Relaxed crystal structures

MgZr4Ni4Cu2Pb4Sn (I-4), relaxed in r2SCAN+rVV10:
{"group": "I-4", "cell": {"a": 9.848, "c": 6.211}, "sites": [["Sn", "2a", 0, 0, 0], ["Mg", "2b", 0, 0, 0.5], ["Cu", "2c", 0, 0.5, 0.25], ["Cu", "2d", 0, 0.5, 0.75], ["Pb", "8g", 0.403, 0.2099, -0.0073], ["Zr", "8g", 0.396, 0.2097, 0.4985], ["Ni", "8g", 0.2062, 0.0967, 0.2347]]}

Pb3SnTe4 (Pmm2), relaxed in r2SCAN+rVV10:
{"group": "Pmm2", "cell": {"a": 4.558, "b": 12.91, "c": 4.581}, "sites": [["Pb", "1a", 0, 0, 0], ["Pb", "2h", 0.5, 0.2505, 0.4986], ["Sn", "1b", 0, 0.5, 0.0192], ["Te", "1c", 0.5, 0, 0.4887], ["Te", "1d", 0.5, 0.5, 0.4761], ["Te", "2g", 0, 0.2531, 0.9874]]}

Pb2SnGeTe4 (Pm), relaxed in r2SCAN+rVV10:
{"group": "Pm", "cell": {"a": 12.266, "b": 4.427, "c": 4.707, "beta": 90.43}, "sites": [["Sn", "1a", 0.13, 0, 0.075], ["Pb", "1b", 0.3988, 0.5, 0.5668], ["Pb", "1b", 0.8932, 0.5, 0.8942], ["Ge", "1a", 0.6355, 0, 0.363], ["Te", "1a", 0.8538, 0, 0.4501], ["Te", "1b", 0.6422, 0.5, 0.9863], ["Te", "1b", 0.1439, 0.5, 0.4985], ["Te", "1a", 0.3641, 0, 0.0157]]}

Pb7SnTe8 (P-1), relaxed in r2SCAN+rVV10:
{"group": "P-1", "cell": {"a": 7.925, "b": 7.923, "c": 9.153, "alpha": 90.01, "beta": 106.76, "gamma": 99.62}, "sites": [["Sn", "1a", 0, 0, 0], ["Pb", "1b", 0, 0, 0.5], ["Pb", "2i", 0.4983, 0.7474, 0.1244], ["Pb", "2i", -0.0012, 0.4996, 0.2494], ["Pb", "2i", 0.5031, 0.2476, 0.3756], ["Te", "2i", 0.2474, 0.3689, 0.063], ["Te", "2i", 0.7526, 0.1218, 0.1845], ["Te", "2i", 0.2461, 0.8764, 0.3078], ["Te", "2i", 0.2511, 0.3751, 0.5617]]}

MgZr4Pt4Au2Pb4Sn (I-4), relaxed in r2SCAN+rVV10:
{"group": "I-4", "cell": {"a": 10.354, "c": 6.468}, "sites": [["Sn", "2a", 0, 0, 0], ["Mg", "2b", 0, 0, 0.5], ["Au", "2c", 0, 0.5, 0.25], ["Au", "2d", 0, 0.5, 0.75], ["Pb", "8g", 0.4015, 0.2153, -0.01], ["Zr", "8g", 0.3949, 0.2083, 0.4987], ["Pt", "8g", 0.2038, 0.0942, 0.23]]}

Pb6La2HfSn2Te13 (P-1), relaxed in r2SCAN+rVV10:
{"group": "P-1", "cell": {"a": 10.189, "b": 10.036, "c": 10.14, "alpha": 107.09, "beta": 107.28, "gamma": 107.69}, "sites": [["Hf", "1a", 0, 0, 0], ["La", "2i", 0.3794, 0.4458, 0.1481], ["Sn", "2i", 0.0815, 0.6904, 0.2394], ["Pb", "2i", 0.7614, 0.9083, 0.2921], ["Pb", "2i", 0.4668, 0.1476, 0.3887], ["Pb", "2i", 0.145, 0.3822, 0.454], ["Te", "2i", 0.3095, 0.0899, 0.0244], ["Te", "2i", 0.0344, 0.319, 0.1081], ["Te", "2i", 0.1066, 0.0208, 0.3129], ["Te", "2i", 0.7286, 0.5657, 0.1863], ["Te", "2i", 0.4208, 0.7985, 0.2681], ["Te", "2i", 0.8119, 0.2728, 0.436], ["Te", "1h", 0.5, 0.5, 0.5]]}

Pb4La2SnTe9 (C2/m), relaxed in r2SCAN+rVV10:
{"group": "C2/m", "cell": {"a": 7.914, "b": 13.576, "c": 10.756, "beta": 89.62}, "sites": [["Sn", "2a", 0, 0, 0], ["La", "4i", 0.3357, 0, 0.3179], ["Pb", "8j", 0.3338, 0.335, 0.3123], ["Te", "4i", 0.6762, 0, 0.1511], ["Te", "8j", 0.1608, 0.1626, 0.1477], ["Te", "2c", 0, 0, 0.5], ["Te", "4h", 0, 0.3373, 0.5]]}

Pb6Y2HfSn2Te13 (P-1), relaxed in r2SCAN+rVV10:
{"group": "P-1", "cell": {"a": 10.167, "b": 9.994, "c": 9.962, "alpha": 107.18, "beta": 106.79, "gamma": 109.03}, "sites": [["Hf", "1a", 0, 0, 0], ["Y", "2i", 0.379, 0.4485, 0.15], ["Pb", "2i", 0.0748, 0.6856, 0.2383], ["Pb", "2i", 0.7598, 0.905, 0.2936], ["Pb", "2i", 0.4689, 0.1489, 0.3891], ["Sn", "2i", 0.1493, 0.3899, 0.4611], ["Te", "2i", 0.3145, 0.104, 0.0309], ["Te", "2i", 0.0459, 0.3242, 0.1184], ["Te", "2i", 0.1081, 0.0297, 0.3185], ["Te", "2i", 0.7108, 0.5568, 0.1762], ["Te", "2i", 0.4166, 0.7891, 0.2599], ["Te", "2i", 0.8133, 0.2758, 0.422], ["Te", "1h", 0.5, 0.5, 0.5]]}
